Relaxed structures from a DFT study of AsH3 adsorbed on Si(100)-(2×1), with one NH2 and one H on each dimer, and every NH2 on the same side of the row

They can include metastable forms and reference structures, such as a clean host or a free molecule. Learned potentials proposed many of the starting structures, and made any amorphous part.

A slab (AsH31N4Si56), relaxed in r2SCAN+rVV10 with the first 32 atoms held:
92
Lattice="10.8715 0 0 0 10.8715 0 0 0 28" pbc="T T F"
H 0.806 0.806 5.006
H 6.239 0.804 5
H 1.912 1.912 5.006
H 7.35 1.914 5
H 3.524 3.524 5.006
H 8.957 3.522 5
H 4.63 4.63 5.006
H 10.068 4.632 5
H 0.804 6.239 5
H 6.242 6.242 5.006
H 7.348 7.348 5.006
H 1.914 7.35 5
H 3.522 8.957 5
H 8.959 8.959 5.006
H 4.632 10.068 5
H 10.066 10.066 5.006
Si 0 0 5.928
Si 5.436 0 5.928
Si 2.718 2.718 5.928
Si 8.154 2.718 5.928
Si 0 5.436 5.928
Si 5.436 5.436 5.928
Si 2.718 8.154 5.928
Si 8.154 8.154 5.928
Si 4.077 1.359 7.287
Si 9.513 1.359 7.287
Si 1.359 4.077 7.287
Si 6.795 4.077 7.287
Si 4.077 6.795 7.287
Si 9.513 6.795 7.287
Si 1.359 9.513 7.287
Si 6.795 9.513 7.287
Si 8.131 0.022 8.644
Si 5.457 2.696 8.644
Si 10.849 2.743 8.644
Si 8.177 5.414 8.643
Si 2.694 5.459 8.644
Si 0.023 8.13 8.644
Si 5.415 8.177 8.644
Si 2.74 10.851 8.643
Si 1.36 1.364 9.919
Si 4.074 4.077 9.92
Si 6.798 6.796 9.92
Si 9.513 9.511 9.92
Si 6.794 1.359 10.08
Si 9.514 4.08 10.083
Si 1.357 6.793 10.083
Si 4.076 9.513 10.08
Si 0.003 0 11.231
Si 2.719 2.719 11.244
Si 5.438 5.434 11.232
Si 8.161 8.149 11.244
Si 8.161 2.712 11.476
Si 0.007 5.428 11.49
Si 2.724 8.146 11.477
Si 5.441 10.865 11.478
Si 9.606 1.297 12.724
Si 4.009 1.426 12.723
Si 1.451 4.014 12.746
Si 6.724 4.144 12.714
Si 4.17 6.731 12.725
Si 9.445 6.86 12.739
Si 6.885 9.45 12.728
Si 1.292 9.584 12.713
Si 2.212 0.501 13.934
Si 4.933 3.221 13.933
Si 7.636 5.937 13.935
Si 10.364 8.675 13.929
Si 0.523 2.227 13.976
Si 3.252 4.955 13.974
Si 5.957 7.673 13.969
Si 8.673 10.397 13.965
H 2.589 0.117 15.332
H 5.319 2.844 15.331
H 7.988 5.542 15.335
H 10.762 8.339 15.334
N 8.371 0.015 15.612
N 0.211 2.683 15.63
N 2.983 5.455 15.621
N 5.657 8.159 15.616
H 7.883 0.893 15.734
H 5.147 9.025 15.74
H 10.535 3.524 15.764
H 2.505 6.337 15.755
H 10.595 5.739 16.024
H 10.704 1.95 16.221
H 2.571 4.764 16.238
H 5.252 7.452 16.218
H 7.946 10.188 16.21
H 9.265 6.831 17.345
As 10.66 6.251 17.451
H 10.135 4.939 18.007

A slab (AsH31N4Si56), relaxed in r2SCAN+rVV10 with the first 32 atoms held:
92
Lattice="10.8715 0 0 0 10.8715 0 0 0 28" pbc="T T F"
H 0.806 0.806 5.006
H 6.239 0.804 5
H 1.912 1.912 5.006
H 7.35 1.914 5
H 3.524 3.524 5.006
H 8.957 3.522 5
H 4.63 4.63 5.006
H 10.068 4.632 5
H 0.804 6.239 5
H 6.242 6.242 5.006
H 7.348 7.348 5.006
H 1.914 7.35 5
H 3.522 8.957 5
H 8.959 8.959 5.006
H 4.632 10.068 5
H 10.066 10.066 5.006
Si 0 0 5.928
Si 5.436 0 5.928
Si 2.718 2.718 5.928
Si 8.154 2.718 5.928
Si 0 5.436 5.928
Si 5.436 5.436 5.928
Si 2.718 8.154 5.928
Si 8.154 8.154 5.928
Si 4.077 1.359 7.287
Si 9.513 1.359 7.287
Si 1.359 4.077 7.287
Si 6.795 4.077 7.287
Si 4.077 6.795 7.287
Si 9.513 6.795 7.287
Si 1.359 9.513 7.287
Si 6.795 9.513 7.287
Si 8.133 0.023 8.644
Si 5.458 2.697 8.644
Si 10.849 2.739 8.644
Si 8.175 5.414 8.644
Si 2.695 5.461 8.644
Si 0.025 8.132 8.644
Si 5.411 8.177 8.644
Si 2.74 10.848 8.644
Si 1.359 1.357 9.92
Si 4.079 4.083 9.92
Si 6.791 6.795 9.92
Si 9.517 9.514 9.92
Si 6.794 1.358 10.079
Si 9.512 4.077 10.079
Si 1.362 6.798 10.084
Si 4.073 9.509 10.084
Si 2.721 2.718 11.231
Si 5.435 5.439 11.248
Si 8.156 8.152 11.23
Si 0.008 10.865 11.245
Si 8.159 2.711 11.476
Si 0.008 5.43 11.475
Si 2.726 8.146 11.493
Si 5.441 10.863 11.476
Si 9.603 1.296 12.726
Si 4.009 1.429 12.713
Si 1.453 4.015 12.723
Si 6.728 4.142 12.722
Si 9.443 6.862 12.712
Si 6.887 9.448 12.723
Si 1.291 9.578 12.742
Si 4.169 6.733 12.754
Si 2.209 0.523 13.93
Si 4.932 3.216 13.933
Si 7.655 5.934 13.93
Si 10.35 8.655 13.935
Si 0.517 2.245 13.964
Si 3.242 4.941 13.978
Si 5.98 7.67 13.976
Si 8.672 10.392 13.966
H 2.609 0.192 15.335
H 5.309 2.831 15.331
H 8.041 5.559 15.329
H 10.695 8.259 15.336
N 8.367 0.008 15.612
N 0.211 2.735 15.609
N 2.928 5.383 15.635
N 5.743 8.166 15.63
H 7.859 0.876 15.732
H 10.601 3.617 15.73
H 2.381 6.222 15.78
H 5.238 9.03 15.782
H 2.394 8.461 15.914
H 10.649 2.039 16.205
H 2.552 4.645 16.219
H 7.954 10.173 16.21
H 5.389 7.463 16.267
As 2.555 8.93 17.348
H 1.18 9.563 17.339
H 2.009 7.622 17.897

A slab (AsH31N4Si56), relaxed in r2SCAN+rVV10 with the first 32 atoms held:
92
Lattice="10.8715 0 0 0 10.8715 0 0 0 28" pbc="T T F"
H 0.806 0.806 5.006
H 6.239 0.804 5
H 1.912 1.912 5.006
H 7.35 1.914 5
H 3.524 3.524 5.006
H 8.957 3.522 5
H 4.63 4.63 5.006
H 10.068 4.632 5
H 0.804 6.239 5
H 6.242 6.242 5.006
H 7.348 7.348 5.006
H 1.914 7.35 5
H 3.522 8.957 5
H 8.959 8.959 5.006
H 4.632 10.068 5
H 10.066 10.066 5.006
Si 0 0 5.928
Si 5.436 0 5.928
Si 2.718 2.718 5.928
Si 8.154 2.718 5.928
Si 0 5.436 5.928
Si 5.436 5.436 5.928
Si 2.718 8.154 5.928
Si 8.154 8.154 5.928
Si 4.077 1.359 7.287
Si 9.513 1.359 7.287
Si 1.359 4.077 7.287
Si 6.795 4.077 7.287
Si 4.077 6.795 7.287
Si 9.513 6.795 7.287
Si 1.359 9.513 7.287
Si 6.795 9.513 7.287
Si 8.131 0.022 8.644
Si 5.458 2.696 8.643
Si 10.848 2.743 8.644
Si 8.176 5.415 8.644
Si 2.694 5.459 8.643
Si 0.022 8.131 8.644
Si 5.415 8.177 8.644
Si 2.74 10.85 8.643
Si 1.36 1.362 9.918
Si 4.075 4.077 9.918
Si 6.798 6.796 9.922
Si 9.512 9.512 9.921
Si 6.795 1.36 10.081
Si 9.511 4.079 10.084
Si 1.355 6.792 10.082
Si 4.077 9.514 10.08
Si 0.001 0.003 11.232
Si 2.721 2.716 11.239
Si 5.436 5.434 11.234
Si 8.161 8.15 11.246
Si 8.159 2.713 11.48
Si 0.004 5.428 11.488
Si 2.722 8.146 11.473
Si 5.443 10.866 11.479
Si 9.606 1.298 12.729
Si 4.011 1.427 12.723
Si 1.449 4.009 12.735
Si 6.72 4.145 12.72
Si 4.165 6.731 12.725
Si 9.445 6.861 12.741
Si 6.886 9.451 12.731
Si 1.292 9.583 12.709
Si 2.214 0.498 13.928
Si 4.925 3.226 13.938
Si 7.629 5.944 13.934
Si 10.369 8.673 13.931
Si 0.53 2.226 13.976
Si 3.237 4.957 13.971
Si 5.949 7.677 13.968
Si 8.677 10.395 13.97
H 2.59 0.114 15.327
H 5.308 2.85 15.337
H 7.97 5.553 15.339
H 10.772 8.331 15.331
N 8.383 0.01 15.617
N 0.25 2.688 15.628
N 2.925 5.462 15.612
N 5.643 8.163 15.613
H 7.873 0.874 15.746
H 2.435 6.341 15.715
H 5.158 9.042 15.739
H 10.669 3.578 15.794
H 10.562 5.817 16.078
H 10.71 1.986 16.231
H 2.488 4.773 16.213
H 5.224 7.464 16.214
H 7.993 10.174 16.229
As 10.034 6.098 17.472
H 9.482 4.689 17.601
H 0.484 5.68 18.102

A slab (AsH31N4Si56), relaxed in r2SCAN+rVV10 with the first 32 atoms held:
92
Lattice="10.8715 0 0 0 10.8715 0 0 0 28" pbc="T T F"
H 0.806 0.806 5.006
H 6.239 0.804 5
H 1.912 1.912 5.006
H 7.35 1.914 5
H 3.524 3.524 5.006
H 8.957 3.522 5
H 4.63 4.63 5.006
H 10.068 4.632 5
H 0.804 6.239 5
H 6.242 6.242 5.006
H 7.348 7.348 5.006
H 1.914 7.35 5
H 3.522 8.957 5
H 8.959 8.959 5.006
H 4.632 10.068 5
H 10.066 10.066 5.006
Si 0 0 5.928
Si 5.436 0 5.928
Si 2.718 2.718 5.928
Si 8.154 2.718 5.928
Si 0 5.436 5.928
Si 5.436 5.436 5.928
Si 2.718 8.154 5.928
Si 8.154 8.154 5.928
Si 4.077 1.359 7.287
Si 9.513 1.359 7.287
Si 1.359 4.077 7.287
Si 6.795 4.077 7.287
Si 4.077 6.795 7.287
Si 9.513 6.795 7.287
Si 1.359 9.513 7.287
Si 6.795 9.513 7.287
Si 8.133 0.023 8.644
Si 5.458 2.696 8.643
Si 10.849 2.74 8.644
Si 8.175 5.414 8.644
Si 2.695 5.461 8.643
Si 0.023 8.132 8.644
Si 5.412 8.177 8.644
Si 2.74 10.848 8.643
Si 1.359 1.357 9.92
Si 4.078 4.081 9.918
Si 6.793 6.795 9.92
Si 9.515 9.514 9.922
Si 6.795 1.36 10.08
Si 9.513 4.077 10.08
Si 1.359 6.797 10.083
Si 4.074 9.51 10.083
Si 2.721 2.718 11.23
Si 5.437 5.436 11.242
Si 8.155 8.152 11.236
Si 0.007 10.866 11.244
Si 8.16 2.712 11.478
Si 0.006 5.431 11.479
Si 2.724 8.146 11.488
Si 5.442 10.864 11.476
Si 9.604 1.296 12.728
Si 4.009 1.429 12.71
Si 1.452 4.014 12.724
Si 6.729 4.146 12.723
Si 4.167 6.729 12.74
Si 9.441 6.863 12.72
Si 6.885 9.449 12.728
Si 1.295 9.581 12.739
Si 2.214 0.52 13.932
Si 4.934 3.216 13.93
Si 7.646 5.943 13.939
Si 10.355 8.66 13.935
Si 0.521 2.242 13.967
Si 3.245 4.94 13.972
Si 5.96 7.674 13.975
Si 8.673 10.393 13.969
H 2.615 0.176 15.332
H 5.308 2.833 15.33
H 8.029 5.565 15.337
H 10.705 8.268 15.339
N 8.371 0.011 15.616
N 0.215 2.731 15.611
N 2.941 5.389 15.629
N 5.662 8.171 15.62
H 7.87 0.882 15.736
H 10.621 3.62 15.739
H 5.145 9.034 15.737
H 2.351 6.2 15.768
H 2.527 8.593 16.089
H 10.649 2.039 16.208
H 2.603 4.643 16.227
H 5.257 7.466 16.225
H 7.955 10.18 16.215
H 1.339 9.824 17.424
As 1.955 8.442 17.488
H 3.233 8.977 18.112
